Relaxed structures from a DFT study of these cases:
- the reaction Hf(NMe2)4 → C8H23HfN4* + H* (by C-H scission; Hf(NMe2)4 = tetrakis(dimethylamido)hafnium) at a full inhibitor layer of butanethiol (bound by BuSH → C4H9S* + ½ H2; 5.7 per nm²), less one molecule per cell, on bare Ru(0001)
- tetrakis(dimethylamido)hafnium adsorbed on a full inhibitor layer of butanethiol (bound by BuSH → C4H9S* + ½ H2; 5.7 per nm²), less one molecule per cell, on bare Ru(0001)
- the reaction Hf(NMe2)4 → Hf(NMe2)3* + NMe2* (Hf(NMe2)4 = tetrakis(dimethylamido)hafnium) at a full inhibitor layer of butanethiol (bound by BuSH → C4H9S* + ½ H2; 5.7 per nm²), less one molecule per cell, on bare Ru(0001)
- the reaction [C4H9S]* + Hf(NMe2)4 → NMe2* + [C4H9S]Hf(NMe2)3 (Hf(NMe2)4 = tetrakis(dimethylamido)hafnium) at a full inhibitor layer of butanethiol (bound by BuSH → C4H9S* + ½ H2; 5.7 per nm²), less one molecule per cell, on bare Ru(0001)
- the reaction Hf(NMe2)4 → C8H23HfN4* + H* (by C-H scission; Hf(NMe2)4 = tetrakis(dimethylamido)hafnium) at a full inhibitor layer of butanethiol (bound by BuSH → C4H9S* + ½ H2; 5.7 per nm²) on bare Ru(0001)
- tetrakis(dimethylamido)hafnium adsorbed on a full inhibitor layer of butanethiol (bound by BuSH → C4H9S* + ½ H2; 5.7 per nm²) on bare Ru(0001)
- the reaction [C4H9S]* + Hf(NMe2)4 → NMe2* + [C4H9S]Hf(NMe2)3 (Hf(NMe2)4 = tetrakis(dimethylamido)hafnium) at a full inhibitor layer of butanethiol (bound by BuSH → C4H9S* + ½ H2; 5.7 per nm²) on bare Ru(0001)
- the reaction Hf(NMe2)4 → Hf(NMe2)3* + NMe2* (Hf(NMe2)4 = tetrakis(dimethylamido)hafnium) at a full inhibitor layer of butanethiol (bound by BuSH → C4H9S* + ½ H2; 5.7 per nm²) on bare Ru(0001)

They can include metastable forms and reference structures, such as a clean host or a free molecule. Learned potentials proposed many of the starting structures, and made any amorphous part.

A slab (C40H96HfN4Ru100S8), relaxed in r2SCAN+rVV10 with the first 50 atoms held:
249
Lattice="13.485 0 0 -6.7425 11.6784 0 0 0 32.5" pbc="T T F"
Ru 0 1.557 6
Ru 2.697 1.557 6
Ru 5.394 1.557 6
Ru 8.091 1.557 6
Ru 10.788 1.557 6
Ru -1.349 3.893 6
Ru 1.348 3.893 6
Ru 4.045 3.893 6
Ru 6.742 3.893 6
Ru 9.439 3.893 6
Ru -2.697 6.229 6
Ru 0 6.229 6
Ru 2.697 6.229 6
Ru 5.394 6.229 6
Ru 8.091 6.229 6
Ru -4.046 8.564 6
Ru -1.349 8.564 6
Ru 1.348 8.564 6
Ru 4.045 8.564 6
Ru 6.742 8.564 6
Ru -5.394 10.9 6
Ru -2.697 10.9 6
Ru 0 10.9 6
Ru 2.697 10.9 6
Ru 5.394 10.9 6
Ru 1.348 0.779 8.126
Ru 4.045 0.779 8.126
Ru 6.742 0.779 8.126
Ru 9.439 0.779 8.126
Ru 12.136 0.779 8.126
Ru 0 3.114 8.126
Ru 2.697 3.114 8.126
Ru 5.394 3.114 8.126
Ru 8.091 3.114 8.126
Ru 10.788 3.114 8.126
Ru -1.349 5.45 8.126
Ru 1.348 5.45 8.126
Ru 4.045 5.45 8.126
Ru 6.742 5.45 8.126
Ru 9.439 5.45 8.126
Ru -2.697 7.786 8.126
Ru 0 7.786 8.126
Ru 2.697 7.786 8.126
Ru 5.394 7.786 8.126
Ru 8.091 7.786 8.126
Ru -4.046 10.121 8.126
Ru -1.349 10.121 8.126
Ru 1.348 10.121 8.126
Ru 4.045 10.121 8.126
Ru 6.742 10.121 8.126
Ru 0.013 1.55 10.246
Ru 5.388 1.558 10.237
Ru 8.093 1.556 10.243
Ru 10.791 1.557 10.231
Ru -1.359 3.89 10.249
Ru 6.736 3.9 10.249
Ru -2.699 6.24 10.224
Ru -0.006 6.226 10.234
Ru -4.046 8.573 10.232
Ru 4.051 8.559 10.231
Ru -2.706 10.904 10.248
Ru 0.005 10.908 10.246
Ru 2.704 10.908 10.242
Ru 2.685 1.561 10.258
Ru 1.357 3.886 10.254
Ru 4.041 3.889 10.258
Ru 9.444 3.893 10.254
Ru 2.696 6.23 10.267
Ru 5.399 6.234 10.251
Ru 8.093 6.231 10.253
Ru -1.352 8.553 10.252
Ru 1.353 8.557 10.254
Ru 6.741 8.564 10.262
Ru -5.39 10.908 10.252
Ru 5.399 10.9 10.253
Ru 12.196 0.746 12.337
Ru 1.348 0.773 12.307
Ru 4.015 0.763 12.323
Ru 6.788 0.776 12.309
Ru 9.432 0.755 12.318
Ru 0.013 3.135 12.321
Ru 5.411 3.106 12.319
Ru 10.794 3.107 12.315
Ru 8.081 3.161 12.315
Ru 4.044 5.418 12.331
Ru 9.429 5.426 12.313
Ru -1.359 5.451 12.304
Ru 1.334 5.47 12.306
Ru 6.743 5.464 12.283
Ru -2.693 7.761 12.317
Ru 0.005 7.816 12.323
Ru 2.691 7.766 12.328
Ru 5.428 7.761 12.343
Ru 8.063 7.78 12.327
Ru -1.355 10.11 12.3
Ru 1.344 10.125 12.316
Ru 4.054 10.12 12.31
Ru -4.054 10.157 12.335
Ru 6.756 10.163 12.291
Ru 2.692 3.136 12.365
S 5.401 1.481 13.998
S 10.809 1.465 14.001
S -4.028 8.578 14.012
S 4.047 8.563 14.001
S -0.22 4.616 14.11
S 0.027 9.343 14.079
S 3.578 4.257 14.315
S 8.668 4.397 14.272
H 7.416 6.381 14.953
H 6.528 4.895 15.344
H 2.288 6.081 15.305
H -2.005 3.724 15.425
C 7.513 5.37 15.36
H -3.962 11.119 15.374
C 2.589 5.086 15.643
H 5.778 10.102 15.557
H 8.61 0.742 15.687
C -1.025 4.121 15.7
H 4.198 11.543 15.716
C 10.722 0.931 15.759
C 4.947 1.342 15.77
H 3.902 1.66 15.805
H 1.689 4.486 15.778
H 1.307 8.272 15.764
C 0.286 8.663 15.771
C 4.099 8.804 15.824
C -3.852 9.027 15.797
H -5.493 10.401 15.789
H -0.399 7.818 15.856
H 5.005 0.273 15.994
H -2.776 8.984 15.993
H 3.297 9.515 16.048
H -0.404 3.311 16.1
H 6.189 8.505 16.133
C -4.431 10.402 16.058
H -1.79 6.042 16.244
C 9.354 1.206 16.347
H 11.535 1.442 16.282
H 9.157 2.283 16.318
H 3.852 7.839 16.272
C 5.462 9.316 16.254
H 5.699 3.23 16.414
H -4.35 8.242 16.374
H 6.872 1.931 16.514
C 5.819 2.175 16.681
C -1.14 5.271 16.678
H 9.154 5.769 16.681
H 0.631 10.596 16.66
C 8.129 5.381 16.751
H -0.157 5.731 16.829
H 4.315 5.705 16.775
C 3.4 5.12 16.927
C 0.062 9.684 16.87
H -0.995 9.975 16.881
H 8.22 4.349 17.113
H 2.205 1.302 17.154
H 3.729 4.102 17.169
H 7.292 7.242 17.43
H 0.72 0.439 17.525
C -4.265 10.853 17.504
C 5.471 9.857 17.685
H 4.919 10.802 17.712
H -3.198 10.934 17.75
C 1.784 0.503 17.771
C 9.198 0.68 17.774
H 6.307 5.844 17.79
C 7.343 6.2 17.764
H 2.683 11.285 17.797
H 10.765 4.436 17.871
H 2.293 6.704 17.886
C -1.702 4.811 18.02
H 6.501 10.104 17.957
H 8.145 0.767 18.059
C 5.46 1.968 18.15
C 2.61 5.678 18.107
H 1.687 5.096 18.226
C 0.445 9.111 18.234
H -4.667 10.087 18.179
H 4.385 2.141 18.293
H 0.035 8.1 18.317
H 1.535 9.001 18.283
H 5.634 0.92 18.423
H -1.114 3.961 18.388
H 3.849 8.648 18.487
H 11.119 1.32 18.582
H -2.205 6.815 18.689
C 4.886 8.905 18.717
H 1.871 0.789 18.822
C 10.053 1.41 18.802
H 9.815 2.477 18.818
H 6.051 3.936 18.811
H 5.453 7.973 18.756
H 7.329 2.731 18.943
C 6.254 2.893 19.059
C -1.7 5.919 19.065
C 7.956 6.138 19.156
H 8.935 6.623 19.172
H -0.678 6.203 19.328
H 4.322 6.229 19.323
C 3.406 5.642 19.405
C -0.046 9.95 19.405
H -1.134 10.061 19.373
H 0.391 10.951 19.393
H 8.095 5.103 19.478
H -0.21 1.653 19.55
H 1.942 2.927 19.61
H 3.696 4.618 19.651
H 7.578 9.201 19.733
H 4.896 9.344 19.715
H 9.891 1.015 19.808
H 7.329 6.636 19.899
H -2.207 5.611 19.982
H -3.461 8.838 20.017
H 6.007 2.748 20.111
H 2.831 6.038 20.245
H 0.211 9.486 20.36
C -0.158 1.64 20.65
C 1.903 2.836 20.708
H 4.271 0.567 20.826
C 7.526 9.464 20.799
H 6.73 10.211 20.909
H 12.786 0.753 20.996
H -0.714 2.52 21.01
N 1.208 1.641 21.127
H 2.931 2.841 21.079
H 1.412 3.749 21.082
C -3.621 9.039 21.089
H 7.198 8.562 21.34
N -4.703 9.971 21.301
H -2.688 9.429 21.5
H -3.821 8.068 21.567
C 4.775 0.678 21.8
H 5.25 1.669 21.802
H -1.166 11.603 21.829
Hf 1.979 0.099 22.246
N 3.839 0.529 22.896
N -6.026 11.535 23.819
H 0.301 1.915 23.926
H 7.584 9.445 23.947
C 4.462 0.694 24.187
H 12.411 0.872 24.324
H 4.928 1.686 24.288
H 5.988 10.107 24.346
C 0.018 0.979 24.415
C 7.072 10.28 24.428
H -1.49 11.626 24.353
H 3.721 0.584 24.979
H 0.246 1.075 25.486
H 7.32 10.256 25.5

A slab (C40H96HfN4Ru100S8), relaxed in r2SCAN+rVV10 with the first 50 atoms held:
249
Lattice="13.485 0 0 -6.7425 11.6784 0 0 0 32.5" pbc="T T F"
Ru 0 1.557 6
Ru 2.697 1.557 6
Ru 5.394 1.557 6
Ru 8.091 1.557 6
Ru 10.788 1.557 6
Ru -1.349 3.893 6
Ru 1.348 3.893 6
Ru 4.045 3.893 6
Ru 6.742 3.893 6
Ru 9.439 3.893 6
Ru -2.697 6.229 6
Ru 0 6.229 6
Ru 2.697 6.229 6
Ru 5.394 6.229 6
Ru 8.091 6.229 6
Ru -4.046 8.564 6
Ru -1.349 8.564 6
Ru 1.348 8.564 6
Ru 4.045 8.564 6
Ru 6.742 8.564 6
Ru -5.394 10.9 6
Ru -2.697 10.9 6
Ru 0 10.9 6
Ru 2.697 10.9 6
Ru 5.394 10.9 6
Ru 1.348 0.779 8.126
Ru 4.045 0.779 8.126
Ru 6.742 0.779 8.126
Ru 9.439 0.779 8.126
Ru 12.136 0.779 8.126
Ru 0 3.114 8.126
Ru 2.697 3.114 8.126
Ru 5.394 3.114 8.126
Ru 8.091 3.114 8.126
Ru 10.788 3.114 8.126
Ru -1.349 5.45 8.126
Ru 1.348 5.45 8.126
Ru 4.045 5.45 8.126
Ru 6.742 5.45 8.126
Ru 9.439 5.45 8.126
Ru -2.697 7.786 8.126
Ru 0 7.786 8.126
Ru 2.697 7.786 8.126
Ru 5.394 7.786 8.126
Ru 8.091 7.786 8.126
Ru -4.046 10.121 8.126
Ru -1.349 10.121 8.126
Ru 1.348 10.121 8.126
Ru 4.045 10.121 8.126
Ru 6.742 10.121 8.126
Ru 5.388 1.556 10.231
Ru 8.093 1.553 10.245
Ru 10.789 1.558 10.232
Ru -1.357 3.888 10.242
Ru 6.74 3.897 10.245
Ru -2.704 6.241 10.224
Ru -0.004 6.225 10.23
Ru 5.401 6.236 10.247
Ru 8.092 6.228 10.244
Ru -4.045 8.572 10.227
Ru 1.355 8.556 10.247
Ru 4.05 8.562 10.23
Ru 0.002 10.908 10.247
Ru 2.706 10.906 10.236
Ru 0.008 1.545 10.251
Ru 2.685 1.56 10.267
Ru 1.36 3.885 10.253
Ru 4.042 3.89 10.254
Ru 9.444 3.892 10.254
Ru 2.697 6.23 10.259
Ru -1.355 8.56 10.251
Ru 6.74 8.566 10.256
Ru -5.383 10.908 10.27
Ru -2.705 10.901 10.262
Ru 5.396 10.9 10.26
Ru 12.19 0.739 12.348
Ru 1.325 0.787 12.328
Ru 6.791 0.776 12.315
Ru 9.453 0.766 12.311
Ru 0.013 3.111 12.313
Ru 5.41 3.111 12.309
Ru 10.792 3.108 12.319
Ru 8.086 3.155 12.31
Ru -1.348 5.447 12.284
Ru 4.048 5.424 12.317
Ru 9.426 5.423 12.315
Ru 1.324 5.473 12.305
Ru 6.745 5.465 12.277
Ru -2.684 7.752 12.316
Ru 0.007 7.798 12.319
Ru 2.698 7.768 12.318
Ru 5.432 7.76 12.342
Ru 8.065 7.772 12.315
Ru -1.328 10.111 12.308
Ru 1.342 10.133 12.311
Ru 4.049 10.122 12.315
Ru 6.747 10.151 12.294
Ru 4.045 0.784 12.358
Ru 2.703 3.152 12.365
Ru -4.058 10.133 12.389
H 2.717 0.013 13.396
S 5.426 1.54 14.03
S 10.78 1.531 14.049
S -4.065 8.499 14.006
S 4.039 8.561 13.999
S -0.164 4.628 14.06
S 0.036 9.325 14.053
S 3.593 4.309 14.319
S 8.655 4.369 14.276
H 7.43 6.316 15.064
H 6.45 4.849 15.237
H 2.373 6.218 15.215
H -2.061 4.275 15.447
C 7.452 5.267 15.375
H 8.935 1.076 15.472
C 2.603 5.216 15.586
H -1.519 6.708 15.617
C 10.004 1.133 15.69
C 4.774 1.435 15.748
H 3.768 1.86 15.689
C -1.052 4.625 15.67
H 1.66 4.679 15.69
H -3.991 10.758 15.728
C -4.338 8.662 15.821
C 3.948 8.764 15.827
H 5.715 9.964 15.841
H 10.371 0.129 15.929
H 8.06 8.686 15.935
C 0.23 9.19 15.879
H 4.687 0.367 15.961
H 1.022 8.454 16.042
H 3.209 9.553 15.993
H -0.157 11.274 16.059
H -0.364 1.377 16.152
H 3.559 7.824 16.222
H 5.977 8.271 16.231
H -0.711 8.768 16.238
H 1.524 10.859 16.22
H -0.54 3.895 16.309
C -1.041 5.999 16.304
H -3.952 7.742 16.267
H -2.619 9.85 16.335
H 1.612 2.564 16.396
H -0.003 6.328 16.416
C 5.303 9.117 16.404
C -3.712 9.923 16.381
H 9.894 3.104 16.496
H 5.632 3.23 16.519
C 0.518 10.541 16.504
H 0.635 0.002 16.592
H 6.68 1.83 16.663
C 10.282 2.128 16.795
C 5.637 2.161 16.755
C 7.961 5.113 16.803
H 9.034 5.337 16.813
C 3.339 5.216 16.914
H 4.241 5.837 16.853
C -0.036 0.765 16.999
H 11.355 2.251 16.955
H 7.867 4.067 17.115
H 3.693 4.201 17.126
H 12.584 0.274 17.441
C 1.504 2.464 17.473
H 7.318 7.051 17.452
H -2.792 6.229 17.553
C -1.732 5.989 17.674
H 6.184 5.763 17.804
C 7.251 6.015 17.801
H -5.267 10.224 17.823
C -4.172 10.211 17.81
H 8.541 1.598 17.93
H 2.226 6.756 17.931
C 5.235 9.452 17.894
N 0.657 1.578 17.999
H 1.469 5.189 17.952
H 4.59 10.331 18.022
C 0.375 10.558 18.025
C 9.619 1.695 18.098
H 2.095 3.081 18.135
H -1.709 4.972 18.082
C 2.44 5.688 18.052
H -3.849 11.224 18.077
C 5.143 1.932 18.18
H 4.074 2.168 18.235
H 6.227 9.755 18.245
H -1.054 7.96 18.263
H -0.635 10.225 18.296
H 9.969 0.691 18.374
H 5.221 0.866 18.418
H 0.455 11.592 18.371
H 3.693 8.055 18.508
H -3.818 8.181 18.493
H 1.351 8.665 18.46
H 2.421 10.065 18.502
H 5.33 7.422 18.616
C -1.1 6.95 18.671
C 1.415 9.716 18.747
C 4.721 8.312 18.757
C -3.676 9.206 18.841
H -0.077 6.648 18.907
H 9.538 3.674 18.966
H 5.753 3.829 19.01
H -2.613 9.339 19.047
H 6.981 2.572 19.141
C 9.884 2.673 19.232
C 5.907 2.764 19.198
C 7.809 5.922 19.215
H 8.881 6.138 19.228
H 10.955 2.743 19.445
C 3.015 5.411 19.434
H 4.013 5.839 19.547
H 0.187 4.294 19.552
H 3.108 4.334 19.609
H 7.671 4.923 19.633
H -1.663 6.999 19.606
H 4.741 8.56 19.82
H -4.212 9.294 19.789
H 1.299 9.768 19.832
H 7.32 6.635 19.885
Hf 0.517 1.391 20.15
H 9.378 2.377 20.155
H 5.588 2.56 20.223
H 2.385 5.821 20.227
H 4.522 10.584 20.217
H -3.886 11.416 20.214
H 11.342 0.663 20.327
H -1.383 4.689 20.26
H 4.23 0.79 20.534
C -0.394 4.265 20.481
C 4.953 11.411 20.788
N 6.408 11.369 20.821
C 3.243 0.489 20.909
H 6.688 9.274 20.925
N 2.331 1.612 21.01
N -0.501 2.915 20.986
H 0.097 4.934 21.205
C 6.914 10.191 21.487
H 3.774 3.028 21.63
H -5.488 10.251 21.606
H 4.529 11.373 21.803
C 2.804 2.615 21.941
H -3.352 11.673 21.881
H 11.143 3.185 21.99
H 2.092 3.439 22.007
C -1.311 2.854 22.184
H 6.473 10.08 22.488
H 12.136 1.838 22.578
H 2.937 2.194 22.948
H -0.901 3.505 22.97

A slab (C40H96HfN4Ru100S8), relaxed in r2SCAN+rVV10 with the first 50 atoms held:
249
Lattice="13.485 0 0 -6.7425 11.6784 0 0 0 32.5" pbc="T T F"
Ru 0 1.557 6
Ru 2.697 1.557 6
Ru 5.394 1.557 6
Ru 8.091 1.557 6
Ru 10.788 1.557 6
Ru -1.349 3.893 6
Ru 1.348 3.893 6
Ru 4.045 3.893 6
Ru 6.742 3.893 6
Ru 9.439 3.893 6
Ru -2.697 6.229 6
Ru 0 6.229 6
Ru 2.697 6.229 6
Ru 5.394 6.229 6
Ru 8.091 6.229 6
Ru -4.046 8.564 6
Ru -1.349 8.564 6
Ru 1.348 8.564 6
Ru 4.045 8.564 6
Ru 6.742 8.564 6
Ru -5.394 10.9 6
Ru -2.697 10.9 6
Ru 0 10.9 6
Ru 2.697 10.9 6
Ru 5.394 10.9 6
Ru 1.348 0.779 8.126
Ru 4.045 0.779 8.126
Ru 6.742 0.779 8.126
Ru 9.439 0.779 8.126
Ru 12.136 0.779 8.126
Ru 0 3.114 8.126
Ru 2.697 3.114 8.126
Ru 5.394 3.114 8.126
Ru 8.091 3.114 8.126
Ru 10.788 3.114 8.126
Ru -1.349 5.45 8.126
Ru 1.348 5.45 8.126
Ru 4.045 5.45 8.126
Ru 6.742 5.45 8.126
Ru 9.439 5.45 8.126
Ru -2.697 7.786 8.126
Ru 0 7.786 8.126
Ru 2.697 7.786 8.126
Ru 5.394 7.786 8.126
Ru 8.091 7.786 8.126
Ru -4.046 10.121 8.126
Ru -1.349 10.121 8.126
Ru 1.348 10.121 8.126
Ru 4.045 10.121 8.126
Ru 6.742 10.121 8.126
Ru 0.01 1.544 10.243
Ru 5.387 1.555 10.232
Ru 8.089 1.555 10.242
Ru 10.79 1.556 10.232
Ru -1.359 3.886 10.249
Ru 6.74 3.899 10.245
Ru -2.701 6.242 10.226
Ru -0.005 6.225 10.232
Ru 5.402 6.236 10.248
Ru 8.092 6.228 10.244
Ru -4.045 8.572 10.227
Ru 1.354 8.555 10.249
Ru 4.049 8.561 10.231
Ru 0.002 10.908 10.249
Ru 2.703 10.906 10.242
Ru 2.685 1.559 10.27
Ru 1.359 3.885 10.25
Ru 4.043 3.89 10.253
Ru 9.446 3.889 10.258
Ru 2.697 6.231 10.26
Ru -1.355 8.559 10.253
Ru 6.74 8.565 10.257
Ru -5.383 10.909 10.269
Ru -2.705 10.903 10.262
Ru 5.397 10.899 10.257
Ru 12.186 0.737 12.344
Ru 1.319 0.788 12.33
Ru 6.79 0.775 12.315
Ru 9.438 0.766 12.308
Ru 0.017 3.116 12.311
Ru 5.411 3.111 12.309
Ru 10.795 3.106 12.321
Ru 8.084 3.158 12.31
Ru -1.35 5.447 12.294
Ru 4.047 5.426 12.319
Ru 9.429 5.425 12.31
Ru 1.332 5.471 12.302
Ru 6.746 5.466 12.278
Ru -2.683 7.753 12.318
Ru 0.006 7.8 12.321
Ru 2.696 7.768 12.321
Ru 5.429 7.763 12.344
Ru 8.065 7.772 12.317
Ru -1.333 10.109 12.308
Ru 1.343 10.129 12.314
Ru 4.05 10.12 12.313
Ru 6.746 10.152 12.294
Ru 4.043 0.783 12.363
Ru 2.702 3.153 12.363
Ru -4.059 10.129 12.387
H 2.709 0.011 13.393
S 10.785 1.44 14.038
S 5.43 1.543 14.028
S -4.069 8.502 14.015
S 4.036 8.561 14.007
S -0.163 4.616 14.061
S 0.025 9.321 14.058
S 3.589 4.305 14.314
S 8.676 4.378 14.268
H 7.42 6.335 15.003
H 6.5 4.846 15.287
H 2.356 6.187 15.267
C 7.491 5.303 15.362
H -1.949 3.934 15.459
H -3.615 10.756 15.533
H 2.974 11.62 15.543
C 2.619 5.186 15.621
C 10.411 0.761 15.73
H 3.855 2.006 15.725
C -0.985 4.394 15.686
H 5.728 10.005 15.749
C 4.82 1.493 15.762
H 1.694 4.627 15.766
C -4.37 8.791 15.814
C 3.993 8.759 15.84
H -1.812 6.356 15.857
H 8.035 8.943 15.877
C 0.167 9.053 15.876
H 4.645 0.439 15.979
H 1.026 8.39 16.011
H 3.225 9.512 16.04
H 11.352 0.353 16.105
H 8.92 2.217 16.209
H -0.36 3.691 16.249
H 3.666 7.801 16.246
H 6.044 8.341 16.205
H -0.738 8.51 16.161
H -0.474 11.048 16.234
H -4.11 7.861 16.325
C -3.624 10.007 16.332
C -1.135 5.704 16.424
C 5.353 9.175 16.363
H 1.251 10.837 16.378
H 5.857 3.2 16.52
H -0.165 6.214 16.462
H -2.579 9.749 16.538
H 6.769 1.703 16.648
C 9.838 1.82 16.65
C 0.29 10.37 16.619
H 10.527 2.669 16.69
H 9.111 5.563 16.732
C 5.766 2.134 16.752
H 1.611 2.449 16.803
C 8.065 5.235 16.769
H 4.342 5.789 16.77
H -0.013 0.782 16.929
C 3.428 5.196 16.906
H 3.771 4.176 17.116
H 8.088 4.191 17.102
H -5.298 10.925 17.281
H 7.277 7.114 17.42
H -1.113 2.052 17.482
C -4.291 10.607 17.57
C -0.411 1.284 17.82
H -2.621 4.99 17.813
C -1.648 5.491 17.845
H 6.265 5.745 17.818
C 7.307 6.081 17.78
C 5.329 9.582 17.836
C 1.59 2.516 17.889
H 4.661 10.445 17.942
H -3.76 11.521 17.859
H 2.441 6.791 17.953
H 8.58 0.884 18.141
C 9.584 1.313 18.076
H 1.649 5.241 18.114
C 2.635 5.724 18.098
H -2.411 7.503 18.072
H 6.328 9.928 18.125
C 0.14 10.233 18.134
C 5.266 1.953 18.182
H 4.225 2.283 18.24
H 10.269 0.491 18.308
H 12.532 0.552 18.416
H 5.244 0.884 18.422
H 2.382 3.027 18.412
H -0.969 4.805 18.369
H 1.294 8.414 18.401
H -0.832 9.778 18.361
H -4.86 8.713 18.472
N 0.659 1.885 18.602
C -1.762 6.803 18.607
H 3.85 8.184 18.591
H 2.226 9.898 18.592
H 0.116 11.234 18.575
H -0.783 7.279 18.712
H 5.506 7.598 18.669
C 4.88 8.481 18.782
C 1.255 9.433 18.789
C -4.385 9.655 18.755
H 9.165 3.295 18.859
H 6.092 3.78 18.978
C 9.756 2.414 19.117
H 8.964 6.374 19.145
H 7.146 2.38 19.169
C 6.106 2.71 19.196
H 10.8 2.74 19.171
C 7.922 6.047 19.174
H -3.396 9.417 19.159
C 3.345 5.491 19.426
H 4.374 5.853 19.395
H 7.904 5.038 19.593
H -2.18 6.669 19.609
H -4.986 10.081 19.563
H 3.391 4.423 19.666
H 4.939 8.794 19.827
H 7.388 6.704 19.866
H 1.126 9.369 19.871
H 9.45 2.09 20.115
H 5.744 2.577 20.218
H 2.843 5.996 20.255
H 2.679 0.122 20.449
H 4.751 10.891 20.357
H 1.026 4.445 20.475
H -0.53 5.273 20.503
H 11.449 0.965 20.564
H 4.147 1.082 20.553
Hf 0.558 1.79 20.736
C 11.771 0.028 21.038
C 3.238 0.807 21.101
C 0.127 4.614 21.084
N 13.197 0.053 21.314
H 6.74 9.638 21.329
N 2.434 1.969 21.437
N -0.519 3.356 21.416
H 10.999 4.11 21.541
H 4.048 3.288 21.777
H 3.537 0.239 21.994
H 0.445 5.161 21.984
C 6.916 10.523 21.957
H 4.438 11.596 21.958
C -1.754 3.542 22.136
H -5.499 10.582 22.162
C 3.138 2.918 22.268
H 11.284 2.58 22.392
H 2.502 3.777 22.488
H 6.399 10.355 22.912
H -1.592 4.097 23.071
H 3.44 2.466 23.223
